Relaxed structures from a DFT study of these cases:
- interstitial O in TiSi2 (Fddd)
- off-center O on Ti's site in TiSi2 (Fddd)
- off-center O on Si's site in TiSi2 (Fddd)

They can include metastable forms and reference structures, such as a clean host or a free molecule. Learned potentials proposed many of the starting structures, and made any amorphous part.

A periodic cell (OSi128Ti64), relaxed in r2SCAN:
193
Lattice="9.5576 8.2293 8.5228 -9.5576 -8.2293 8.5228 9.5576 -8.2293 -8.5228" pbc="T T T"
Si 8.374 -8.941 -6.394
Si 4.784 -11.003 -4.266
Si 7.174 -9.559 -4.261
Ti 4.786 -8.222 -4.265
Si 7.169 -6.898 -4.265
Si 4.78 -5.448 -4.261
Si 9.535 -5.47 -4.157
Ti 7.156 -4.118 -4.204
Ti 11.959 -4.111 -4.204
Si 3.593 -13.063 -2.142
Ti 3.587 -10.283 -2.135
Si 5.974 -8.949 -2.133
Si 3.585 -7.506 -2.134
Si 8.363 -7.513 -2.127
Ti 5.976 -6.166 -2.131
Ti 10.764 -6.184 -2.1
Si 3.582 -4.834 -2.131
Si 8.355 -4.817 -2.082
Si 13.155 -4.849 -2.113
Si 5.96 -3.38 -2.113
Si 10.76 -3.412 -2.082
Ti 3.577 -2.053 -2.125
Ti 13.139 -2.063 -2.131
Ti 8.351 -2.046 -2.1
Si 2.402 -13.675 -0.002
Si 2.405 -11.025 -0.02
Si 4.779 -9.568 -0.002
Ti 2.387 -8.23 -0.001
Ti 7.165 -8.232 0.001
Si 4.775 -6.897 -0.004
Si 9.553 -6.894 0.008
Si 2.389 -5.453 -0.002
Si 7.156 -5.46 0.012
Si 11.953 -5.447 0.013
Ti 0 -4.115 0
Ti 4.773 -4.121 0.003
Ti 9.558 -4.115 0.021
Si 2.389 -2.788 0.001
Si 7.162 -2.782 0.013
Si 11.959 -2.769 0.012
Si 0.001 -1.346 -0.002
Si 4.779 -1.346 0.005
Si 9.562 -1.336 0.008
Si 14.34 -1.333 -0.004
Ti 2.397 -0.014 -0.007
Ti 7.171 -0.004 0.003
Ti 11.95 0.002 0.001
O 0 -12.344 1.77
Ti -1.16 -14.354 2.138
Si 3.565 -11.652 2.134
Ti 1.16 -10.334 2.138
Ti 5.967 -10.292 2.129
Si 3.577 -8.965 2.126
Si 8.358 -8.953 2.131
Si -1.196 -8.909 2.111
Si 1.184 -7.518 2.129
Si 5.966 -7.517 2.129
Ti -1.195 -6.159 2.131
Ti 3.577 -6.185 2.128
Ti 8.358 -6.176 2.128
Si 1.193 -4.839 2.131
Si 5.965 -4.841 2.127
Si 10.755 -4.831 2.128
Si -1.193 -3.391 2.131
Si 3.581 -3.404 2.132
Si 8.36 -3.398 2.128
Si 13.151 -3.388 2.127
Ti 1.195 -2.07 2.131
Ti 5.972 -2.063 2.135
Ti 10.757 -2.054 2.128
Ti 15.538 -2.044 2.128
Si 3.588 -0.738 2.127
Si 8.367 -0.719 2.132
Si 13.149 -0.712 2.129
Si 1.196 0.679 2.111
Si 5.983 0.715 2.131
Si 10.757 0.724 2.131
Si 15.538 0.735 2.126
Ti 3.611 2.03 2.128
Ti 8.365 2.057 2.13
Si 1.334 -13.333 2.329
Si -1.334 -11.355 2.329
Si 9.562 -5.454 4.239
Ti 7.155 -4.111 4.24
Ti 11.961 -4.118 4.24
Si 9.553 -2.775 4.239
Si -4.787 -11.009 4.268
Si 4.778 -11.011 4.262
Si 2.388 -9.561 4.257
Si 7.166 -9.57 4.259
Si -2.401 -9.549 4.283
Ti -4.774 -8.23 4.258
Ti -0.003 -8.22 4.27
Ti 4.772 -8.236 4.258
Ti 9.554 -8.229 4.259
Si -2.387 -6.885 4.261
Si 2.384 -6.9 4.262
Si 7.16 -6.896 4.253
Si 4.773 -5.456 4.257
Si -4.772 -5.448 4.258
Si -0.001 -5.45 4.264
Ti -2.386 -4.111 4.262
Ti 2.386 -4.118 4.262
Si 0.001 -2.779 4.264
Si 4.772 -2.781 4.258
Si 2.387 -1.344 4.261
Si 7.169 -1.335 4.257
Si 11.955 -1.334 4.253
Ti 0.003 -0.009 4.27
Ti 4.774 0 4.258
Ti 9.561 0 4.259
Si 2.401 1.32 4.283
Si 7.171 1.336 4.261
Si 11.949 1.341 4.259
Si 4.787 2.78 4.268
Si 9.559 2.778 4.26
Ti 7.17 4.113 4.261
Si 0.022 -10.989 4.365
Si 8.333 -4.861 6.321
Si 10.782 -3.368 6.321
Si 5.973 -8.952 6.389
Si -3.598 -8.944 6.404
Si 1.195 -8.946 6.396
Si -5.976 -7.505 6.389
Si -1.198 -7.502 6.397
Si 3.583 -7.51 6.39
Si 8.356 -7.515 6.387
Ti -3.583 -6.169 6.39
Ti 1.193 -6.174 6.392
Ti 5.97 -6.176 6.388
Ti 10.751 -6.159 6.378
Si -1.195 -4.832 6.393
Si 3.581 -4.839 6.391
Si -3.581 -3.39 6.391
Si 1.195 -3.397 6.393
Si 5.964 -3.396 6.381
Ti -1.193 -2.055 6.392
Ti 3.583 -2.061 6.39
Ti 8.365 -2.071 6.378
Si 1.198 -0.727 6.397
Si 5.976 -0.725 6.389
Si 10.759 -0.714 6.387
Si 3.598 0.714 6.404
Si 8.366 0.719 6.39
Ti 5.981 2.053 6.398
Ti 10.754 2.058 6.389
Si 8.365 3.394 6.391
Si 5.976 4.834 6.392
Si 10.75 4.835 6.391
Ti 9.558 -4.115 8.355
Ti 7.171 -8.228 8.522
Si -4.77 -6.904 8.514
Si 0.002 -6.891 8.523
Si 4.779 -6.891 8.521
Si 9.568 -6.924 8.506
Si -2.385 -5.454 8.521
Si 2.389 -5.45 8.522
Si 7.152 -5.434 8.503
Ti -4.775 -4.118 8.524
Ti 0 -4.115 8.522
Ti 4.775 -4.111 8.524
Si -2.389 -2.779 8.522
Si 2.385 -2.775 8.521
Si 7.156 -2.783 8.521
Si -0.002 -1.338 8.523
Si 4.77 -1.325 8.514
Si 9.547 -1.306 8.506
Ti 2.387 0.004 8.525
Ti 7.161 0.014 8.516
Si 4.778 1.346 8.528
Si 9.557 1.346 8.521
Si 7.168 2.788 8.523
Ti 4.785 4.121 8.526
Si 7.169 5.453 8.521
Si 5.969 0.738 10.65
Ti 3.59 -6.166 10.652
Si -3.577 -4.841 10.651
Si 1.197 -4.834 10.652
Si 5.992 -4.806 10.657
Si -1.197 -3.396 10.652
Si 3.577 -3.388 10.651
Ti 1.193 -2.057 10.653
Ti 5.947 -2.03 10.651
Si 3.575 -0.715 10.654
Si 1.191 0.719 10.654
Ti 3.585 2.063 10.658
Si 5.976 3.404 10.655
Ti 2.387 -4.113 12.784
Si -0.001 -2.778 12.783
Si 2.386 -1.336 12.783
Si 2.389 1.335 12.779
Ti -1.196 -2.058 14.912
Si 1.192 -0.719 14.912

A periodic cell (OSi128Ti64), relaxed in r2SCAN:
193
Lattice="9.5576 8.2293 8.5228 -9.5576 -8.2293 8.5228 9.5576 -8.2293 -8.5228" pbc="T T T"
Si 8.323 -8.983 -6.376
Si 4.78 -11.005 -4.256
Si 7.17 -9.561 -4.256
Ti 4.786 -8.227 -4.264
Ti 9.612 -8.172 -4.289
Si 7.169 -6.879 -4.271
Si 9.529 -5.394 -4.238
Si 3.577 -13.07 -2.118
Ti 3.583 -10.293 -2.125
Si 5.972 -8.946 -2.13
Si 3.582 -7.512 -2.133
Si 8.374 -7.502 -2.141
Ti 5.974 -6.173 -2.133
Ti 10.737 -6.135 -2.071
Si 3.584 -4.837 -2.135
Si 8.342 -4.818 -2.117
Si 13.141 -4.818 -2.104
Si 5.971 -3.39 -2.129
Si 10.739 -3.367 -2.113
Ti 13.139 -2.059 -2.13
Si 2.357 -13.715 0.026
Ti 4.77 -12.348 0.004
Si 2.384 -11.018 0.005
Si 4.78 -9.569 0
Ti 2.39 -8.234 0.001
Ti 7.169 -8.233 -0.009
Si 0.001 -6.89 0.001
Si 4.78 -6.898 -0.004
Si 9.55 -6.903 0.014
Si 2.393 -5.462 -0.004
Si 7.165 -5.459 0.003
Si 11.953 -5.449 0.025
Ti 0.003 -4.113 -0.001
Ti 4.783 -4.128 -0.004
Ti 9.559 -4.118 0.007
Si 2.403 -2.805 -0.018
Si 7.17 -2.782 -0.001
Si 11.949 -2.774 0.007
Si 4.799 -1.354 -0.014
Si 9.558 -1.335 0.005
Si 14.336 -1.333 0.001
Ti 7.168 0.001 0.002
Ti 11.947 0.003 0.003
Si 0.941 0.484 1.85
Ti -1.209 -14.383 2.108
Si 1.161 -12.933 2.138
Si -1.207 -11.599 2.129
Si 3.581 -11.624 2.136
Ti 1.192 -10.262 2.133
Ti 5.972 -10.292 2.129
Si 3.586 -8.955 2.131
Si 8.362 -8.955 2.121
Si -1.196 -8.941 2.134
Si 1.194 -7.512 2.131
Si 5.974 -7.516 2.123
Ti -1.195 -6.171 2.133
Ti 3.585 -6.181 2.127
Ti 8.362 -6.172 2.133
Si 1.197 -4.852 2.124
Si 5.975 -4.843 2.129
Si 10.751 -4.83 2.139
Si -1.198 -3.396 2.128
Si 3.593 -3.403 2.13
Si 8.363 -3.394 2.131
Si 13.143 -3.391 2.138
Ti 1.198 -2.112 2.109
Ti 5.976 -2.068 2.13
Ti 10.754 -2.055 2.135
Ti 15.53 -2.058 2.135
Si 3.613 -0.778 2.107
Si 8.364 -0.722 2.132
Si 13.141 -0.719 2.133
Si 5.973 0.707 2.141
Si 10.751 0.721 2.132
Si 15.53 0.724 2.127
Ti 8.355 2.055 2.133
Ti 3.53 2 2.158
O 1.792 1.029 3.196
Si 4.818 2.811 4.245
Ti -2.392 -12.333 4.262
Ti 2.386 -12.289 4.283
Si -4.779 -11.007 4.261
Si -0.009 -10.998 4.262
Si 4.782 -11.005 4.264
Si -2.391 -9.558 4.263
Si 7.17 -9.564 4.252
Si 2.387 -9.549 4.268
Ti -0.001 -8.22 4.265
Ti 4.779 -8.23 4.259
Si -2.389 -6.885 4.269
Si 2.39 -6.889 4.261
Si 7.163 -6.892 4.252
Si 4.78 -5.46 4.258
Si 9.556 -5.455 4.259
Si -4.778 -5.446 4.271
Si -0.002 -5.446 4.261
Ti -2.387 -4.109 4.263
Ti 2.392 -4.139 4.259
Ti 7.17 -4.121 4.258
Ti 11.949 -4.117 4.267
Si 0.004 -2.777 4.256
Si 4.791 -2.803 4.263
Si 9.558 -2.78 4.262
Si 2.423 -1.468 4.254
Si 7.173 -1.342 4.262
Si 11.951 -1.338 4.265
Ti 4.793 -0.018 4.284
Ti 9.56 -0.002 4.263
Si 7.169 1.333 4.265
Si 11.948 1.337 4.26
Si 9.558 2.777 4.259
Si 14.335 2.78 4.26
Ti 11.946 4.112 4.257
Si 2.643 1.574 4.542
Ti -5.974 -10.283 6.386
Ti -1.199 -10.273 6.396
Si 5.971 -8.952 6.39
Si -3.581 -8.943 6.389
Si 1.191 -8.939 6.396
Si -5.965 -7.498 6.378
Si -1.196 -7.503 6.396
Si 3.583 -7.511 6.391
Si 8.346 -7.531 6.362
Ti -3.585 -6.168 6.401
Ti 1.194 -6.167 6.392
Ti 5.971 -6.177 6.386
Ti 10.757 -6.168 6.375
Si -1.196 -4.832 6.392
Si 3.589 -4.842 6.391
Si 8.359 -4.838 6.384
Si -3.585 -3.398 6.394
Si 1.2 -3.383 6.387
Si 5.978 -3.402 6.391
Si 10.752 -3.391 6.393
Ti -1.186 -2.053 6.388
Ti 3.6 -2.07 6.399
Ti 8.365 -2.061 6.393
Si 1.227 -0.686 6.366
Si 5.998 -0.736 6.4
Si 10.754 -0.724 6.392
Si 8.365 0.72 6.394
Ti 5.972 2.056 6.398
Ti 10.752 2.054 6.389
Si 8.364 3.39 6.391
Si 5.978 4.841 6.394
Si 10.75 4.831 6.385
Si 3.653 0.635 6.488
Si 9.489 -6.807 8.427
Ti -7.153 -8.266 8.464
Ti 7.17 -8.228 8.517
Si -4.79 -6.9 8.533
Si 0.002 -6.889 8.525
Si 4.777 -6.892 8.52
Si -2.388 -5.455 8.522
Si 2.387 -5.448 8.523
Si 7.143 -5.436 8.515
Ti 0.002 -4.109 8.517
Ti 4.776 -4.111 8.522
Ti 9.542 -4.102 8.516
Si -2.388 -2.774 8.521
Si 2.39 -2.781 8.522
Si 7.163 -2.77 8.524
Si 0.007 -1.331 8.511
Si 4.782 -1.334 8.531
Si 9.553 -1.33 8.524
Ti 2.385 -0.003 8.54
Ti 7.171 0.005 8.529
Si 7.171 2.78 8.525
Ti 4.784 4.118 8.53
Si 7.163 5.446 8.521
Si 9.558 6.876 8.496
Si 4.796 1.359 8.553
Si -3.586 -4.84 10.648
Si -1.196 -3.396 10.648
Ti 1.193 -2.055 10.648
Ti 3.582 -6.17 10.652
Si 1.19 -4.834 10.65
Si 5.968 -4.83 10.653
Si 3.583 -3.392 10.653
Ti 5.971 -2.051 10.657
Si 3.586 -0.717 10.656
Si 1.194 0.726 10.658
Si 5.979 0.72 10.662
Ti 3.587 2.062 10.667
Si 5.972 3.392 10.662
Ti -2.388 -4.114 12.78
Si -0.002 -2.781 12.777
Si 2.391 -1.342 12.776
Ti -0.003 -0.005 12.77
Ti 4.78 0 12.782
Si 2.39 1.332 12.78
Ti -1.2 -2.061 14.908
Si 1.189 -0.723 14.889

A periodic cell (OSi128Ti64), relaxed in r2SCAN:
193
Lattice="9.5576 8.2293 8.5228 -9.5576 -8.2293 8.5228 9.5576 -8.2293 -8.5228" pbc="T T T"
Si 8.374 -8.959 -6.391
Ti 8.387 -6.189 -6.283
Si 4.783 -11.01 -4.265
Si 7.168 -9.574 -4.261
Ti 9.556 -8.22 -4.255
Si 7.144 -6.917 -4.233
Si 4.775 -5.453 -4.25
Si 9.579 -5.43 -4.213
Ti 7.182 -4.117 -4.25
Ti 11.96 -4.102 -4.241
Si 3.584 -13.064 -2.13
Ti 3.595 -10.277 -2.139
Si 5.977 -8.948 -2.13
Si 3.586 -7.503 -2.136
Si 8.367 -7.506 -2.12
Ti 5.97 -6.169 -2.125
Ti 10.759 -6.178 -2.113
Si 3.582 -4.832 -2.13
Si 8.363 -4.836 -2.114
Si 13.146 -4.848 -2.124
Si 5.972 -3.392 -2.127
Si 10.751 -3.399 -2.119
Ti 3.578 -2.054 -2.128
Ti 8.361 -2.058 -2.127
Ti 13.13 -2.07 -2.138
Si 2.37 -13.666 0.001
Ti 4.775 -12.345 0.004
Ti 0.055 -12.203 0.004
Si 2.437 -10.975 0.009
Si 4.789 -9.56 -0.003
Si 0.005 -9.493 0
Ti 2.391 -8.22 -0.005
Ti 7.17 -8.228 0.002
Si 0 -6.883 -0.001
Si 4.778 -6.888 -0.002
Si 9.559 -6.894 0.004
Si 2.389 -5.451 -0.003
Si 7.164 -5.451 0
Si 11.95 -5.457 0.005
Ti -0.001 -4.137 -0.001
Ti 4.775 -4.111 -0.002
Ti 9.558 -4.116 0.004
Si 2.391 -2.781 0.006
Si 7.165 -2.775 0.001
Si 11.943 -2.787 0.001
Si -0.011 -1.46 0.009
Si 14.316 -1.37 -0.006
Si 4.779 -1.334 0.001
Si 9.553 -1.337 0.001
Ti 16.685 -0.123 -0.01
Ti 7.166 0.002 0.002
Ti 11.936 -0.013 -0.004
Si 3.599 -11.616 2.141
Ti 1.202 -10.266 2.125
Ti 5.977 -10.282 2.129
Si -1.198 -8.935 2.138
Si 3.588 -8.945 2.123
Si 8.367 -8.95 2.129
Si 1.193 -7.5 2.127
Si 5.968 -7.509 2.122
Ti -1.194 -6.167 2.136
Ti 3.581 -6.17 2.126
Ti 8.359 -6.172 2.116
Si 1.196 -4.833 2.134
Si 5.967 -4.836 2.117
Si 10.756 -4.833 2.125
Si -1.193 -3.409 2.132
Si 3.584 -3.391 2.132
Si 8.367 -3.391 2.122
Si 13.142 -3.396 2.128
Ti 1.197 -2.054 2.139
Ti 5.973 -2.056 2.131
Ti 10.753 -2.057 2.128
Ti 15.534 -2.057 2.127
Si 3.586 -0.713 2.129
Si 8.364 -0.718 2.131
Si 13.135 -0.73 2.131
Si 5.978 0.723 2.133
Si 10.756 0.721 2.129
Si 15.522 0.707 2.114
Si 1.205 0.766 2.149
Ti 8.367 2.058 2.132
Ti 13.154 2.056 2.129
Si 1.236 -13.033 2.182
Si -1.191 -11.532 2.172
Si 7.159 -6.877 4.243
Si 9.558 -5.457 4.231
Ti 7.155 -4.099 4.226
Si -4.778 -11.006 4.265
Si 0.02 -10.996 4.273
Si 4.788 -10.997 4.26
Si -2.39 -9.562 4.271
Si 2.389 -9.555 4.257
Si 7.171 -9.557 4.253
Ti -4.779 -8.232 4.262
Ti 0 -8.22 4.263
Ti 4.777 -8.224 4.251
Ti 9.552 -8.224 4.262
Si -2.39 -6.888 4.264
Si 2.383 -6.882 4.254
Si -4.778 -5.451 4.264
Si -0.002 -5.447 4.265
Si 4.775 -5.439 4.251
Ti -2.39 -4.118 4.264
Ti 2.387 -4.108 4.262
Ti 11.95 -4.115 4.256
Si -0.003 -2.775 4.262
Si 4.773 -2.77 4.26
Si 9.559 -2.773 4.259
Si 2.389 -1.328 4.263
Si 7.175 -1.334 4.265
Si 11.949 -1.337 4.256
Ti 4.782 0.003 4.263
Ti 9.56 0.003 4.26
Ti 14.333 -0.004 4.261
Si 2.403 1.347 4.274
Si 7.172 1.336 4.262
Si 11.947 1.341 4.257
Si 4.785 2.779 4.266
Si 9.559 2.779 4.261
Si 8.373 -4.815 6.28
Si 1.187 -8.954 6.389
Si 5.952 -8.977 6.366
Si -3.587 -8.946 6.396
Si -5.975 -7.501 6.394
Si -1.197 -7.51 6.394
Si 3.56 -7.521 6.372
Si 8.311 -7.479 6.379
Ti -3.586 -6.172 6.396
Ti 1.19 -6.171 6.39
Ti 5.968 -6.18 6.384
Ti 10.752 -6.188 6.365
Si -1.196 -4.835 6.395
Si 3.582 -4.835 6.388
Si -3.584 -3.394 6.394
Si 1.192 -3.394 6.393
Si 5.974 -3.394 6.386
Si 10.781 -3.381 6.376
Ti -1.195 -2.056 6.394
Ti 3.582 -2.059 6.392
Ti 8.37 -2.069 6.407
Si 1.195 -0.725 6.394
Si 5.973 -0.727 6.393
Si 10.765 -0.707 6.385
Si 3.589 0.713 6.398
Si 8.365 0.714 6.394
Ti 5.974 2.047 6.394
Ti 10.752 2.062 6.388
Si 8.359 3.388 6.39
Si 5.965 4.815 6.392
Si 10.751 4.833 6.395
Ti 8.351 6.159 6.388
Ti -7.188 -8.212 8.526
Si 9.523 -7.19 8.451
Si 4.702 -6.969 8.5
Si -4.778 -6.893 8.528
Si -0.002 -6.894 8.522
Si -2.39 -5.451 8.525
Si 2.388 -5.456 8.522
Ti 0.002 -4.118 8.524
Ti 4.791 -4.126 8.524
Si -2.387 -2.777 8.524
Si 2.387 -2.778 8.521
Si 7.159 -2.779 8.529
Si 0.001 -1.341 8.524
Si 4.773 -1.34 8.524
Ti 2.389 -0.002 8.525
Ti 7.167 -0.007 8.525
Si 4.779 1.328 8.526
Si 7.166 2.76 8.524
Ti 4.776 4.097 8.525
Si 7.157 5.401 8.52
Si 6.92 -5.683 8.59
O 8.664 -5.674 8.854
Si 3.581 -3.386 10.648
Ti -5.962 -6.164 10.657
Si -3.58 -4.833 10.657
Si 1.199 -4.838 10.655
Si 5.978 -4.796 10.681
Si -1.193 -3.393 10.653
Ti 1.197 -2.061 10.653
Ti 5.967 -2.039 10.661
Si 3.582 -0.718 10.655
Si 1.193 0.718 10.653
Si 5.974 0.726 10.656
Ti 3.585 2.056 10.655
Si 5.975 3.392 10.656
Ti -2.387 -4.112 12.785
Ti 2.392 -4.113 12.784
Si 0.001 -2.778 12.784
Si 2.39 -1.335 12.782
Si 2.391 1.335 12.78
Si 1.19 -0.733 14.903

A periodic cell (OSi128Ti63), relaxed in r2SCAN:
192
Lattice="9.5576 8.2293 8.5228 -9.5576 -8.2293 8.5228 9.5576 -8.2293 -8.5228" pbc="T T T"
Si 8.363 -8.951 -6.397
Ti 8.361 -6.19 -6.404
Si 4.776 -11.004 -4.252
Si 7.169 -9.568 -4.264
Ti 4.782 -8.227 -4.262
Si 7.169 -6.898 -4.272
Si 9.567 -5.44 -4.282
Ti 11.933 -4.102 -4.249
Si 3.581 -13.053 -2.126
Ti 3.575 -10.292 -2.11
Si 5.976 -8.945 -2.136
Si 3.587 -7.518 -2.141
Si 8.369 -7.506 -2.136
Ti 5.983 -6.17 -2.138
Ti 10.755 -6.174 -2.134
Si 3.588 -4.829 -2.137
Si 8.364 -4.839 -2.129
Si 13.14 -4.84 -2.127
Si 5.98 -3.386 -2.137
Si 10.759 -3.403 -2.082
Ti 13.141 -2.068 -2.103
Ti 8.363 -2.046 -2.103
Si 2.405 -13.664 -0.006
Ti 4.775 -12.328 -0.002
Si 4.795 -9.585 -0.015
Ti 2.393 -8.196 -0.015
Ti 7.175 -8.225 -0.009
Si 4.781 -6.885 -0.008
Si 9.558 -6.892 -0.003
Si 11.946 -5.453 0.002
Si 2.388 -5.44 -0.007
Si 7.166 -5.448 0.002
Ti 4.778 -4.116 -0.003
Ti 9.552 -4.118 0.015
Ti 14.333 -4.112 0.002
Si 2.389 -2.774 -0.004
Si 7.165 -2.786 0.006
Si 11.945 -2.77 0.027
Si 4.782 -1.337 -0.002
Si 9.559 -1.345 0.027
Si 14.339 -1.329 0.006
Ti 2.394 -0.006 -0.004
Ti 7.172 -0.002 0.002
Ti 11.953 0.003 0.015
Si 2.305 -10.92 0.121
Si 0.084 -9.653 0.121
Si 1.212 -13.13 2.102
Si -1.254 -11.652 2.068
Si 3.614 -11.674 2.121
Ti 5.98 -10.288 2.126
Si -1.224 -8.899 2.121
Si 3.644 -8.921 2.068
Si 8.364 -8.946 2.125
Si 5.975 -7.504 2.118
Si 1.177 -7.443 2.102
Ti -1.196 -6.155 2.127
Ti 3.586 -6.154 2.119
Ti 8.364 -6.17 2.13
Si 1.19 -4.847 2.126
Si 5.975 -4.834 2.128
Si 10.753 -4.834 2.136
Si -1.195 -3.394 2.129
Si 3.584 -3.393 2.126
Si 8.365 -3.389 2.143
Si 13.145 -3.396 2.141
Ti 1.195 -2.057 2.127
Ti 5.975 -2.054 2.133
Ti 10.752 -2.057 2.148
Ti 15.529 -2.06 2.133
Si 3.584 -0.721 2.129
Si 8.359 -0.718 2.141
Si 13.14 -0.726 2.143
Si 1.199 0.732 2.126
Si 5.977 0.724 2.131
Si 10.752 0.72 2.136
Si 15.529 0.719 2.128
Ti 3.585 2.04 2.127
Ti 8.363 2.057 2.133
Ti 13.14 2.056 2.13
O 1.195 -10.287 3.591
Ti -2.373 -12.331 4.236
Ti 4.763 -8.242 4.236
Si 2.38 -6.904 4.241
Si 4.756 -10.993 4.259
Si -2.366 -9.58 4.259
Si 7.174 -9.567 4.253
Ti -4.777 -8.225 4.261
Ti 0.014 -8.242 4.274
Ti 9.554 -8.23 4.258
Si -2.385 -6.891 4.257
Si 7.166 -6.894 4.254
Si 9.556 -5.452 4.262
Si -4.782 -5.448 4.264
Si 0.001 -5.448 4.261
Si 4.778 -5.446 4.251
Ti -2.391 -4.115 4.26
Ti 2.388 -4.109 4.257
Ti 7.165 -4.117 4.261
Ti 11.945 -4.115 4.265
Si 0 -2.774 4.258
Si 4.778 -2.776 4.259
Si 9.559 -2.783 4.28
Si 2.389 -1.34 4.258
Si 7.171 -1.34 4.271
Si 11.946 -1.332 4.28
Ti 0.002 -0.005 4.257
Ti 4.78 0.001 4.26
Ti 9.559 0 4.265
Si 2.388 1.333 4.261
Si 7.171 1.333 4.264
Si 11.949 1.338 4.262
Si 4.774 2.776 4.257
Si 9.561 2.776 4.265
Si 14.339 2.779 4.254
Ti 7.166 4.111 4.261
Si -0.077 -11.151 4.36
Si 2.466 -9.422 4.36
Ti -5.973 -10.284 6.388
Si 5.967 -8.958 6.386
Si -3.58 -8.949 6.391
Si 1.188 -8.941 6.441
Si -5.975 -7.503 6.39
Si -1.193 -7.504 6.396
Si 3.583 -7.505 6.394
Si 8.359 -7.515 6.386
Ti -3.582 -6.173 6.39
Ti 1.192 -6.17 6.389
Ti 5.964 -6.174 6.385
Ti 10.751 -6.159 6.4
Si -1.195 -4.835 6.392
Si 3.578 -4.838 6.387
Si 8.36 -4.826 6.382
Si -3.584 -3.392 6.389
Si 1.195 -3.395 6.391
Si 5.971 -3.399 6.387
Si 10.772 -3.375 6.414
Ti -1.193 -2.056 6.389
Ti 3.582 -2.059 6.389
Ti 8.372 -2.052 6.413
Si 1.195 -0.719 6.391
Si 5.974 -0.723 6.389
Si 10.733 -0.739 6.414
Si 3.584 0.721 6.392
Si 8.366 0.709 6.397
Ti 10.753 2.044 6.4
Ti 5.971 2.058 6.39
Si 8.365 3.388 6.39
Si 5.97 4.835 6.391
Si 10.753 4.834 6.389
Ti 8.362 6.169 6.388
Ti 7.169 -8.228 8.52
Si -4.776 -6.897 8.519
Si 0.001 -6.891 8.525
Si 4.781 -6.896 8.525
Si 9.559 -6.904 8.515
Si -2.389 -5.451 8.524
Si 2.389 -5.452 8.52
Si 7.166 -5.459 8.515
Ti 0 -4.116 8.521
Ti 4.772 -4.119 8.514
Ti 9.554 -4.148 8.508
Si -2.38 -2.779 8.522
Si 2.388 -2.777 8.521
Si 7.152 -2.759 8.508
Si 0.002 -1.337 8.521
Si 4.769 -1.336 8.522
Ti 2.39 0.001 8.521
Ti 7.172 -0.016 8.521
Si 4.778 1.337 8.524
Si 9.542 1.32 8.517
Si 7.165 2.782 8.519
Ti 9.553 4.121 8.519
Si 7.165 5.452 8.521
Si 9.558 6.889 8.519
Si 5.972 -4.839 10.641
Si 3.583 -3.398 10.648
Ti 5.967 -2.056 10.649
Si -3.591 -4.835 10.651
Si 1.194 -4.836 10.652
Si -1.194 -3.397 10.653
Ti 1.195 -2.057 10.651
Si 3.583 -0.718 10.653
Si 1.195 0.721 10.652
Si 5.98 0.721 10.651
Ti 3.584 2.058 10.656
Si 5.97 3.391 10.654
Ti 2.393 -4.114 12.781
Si 0 -2.78 12.781
Si 4.773 -2.777 12.776
Si 2.39 -1.335 12.781
Si 2.386 1.338 12.787
Si 1.194 -0.719 14.912
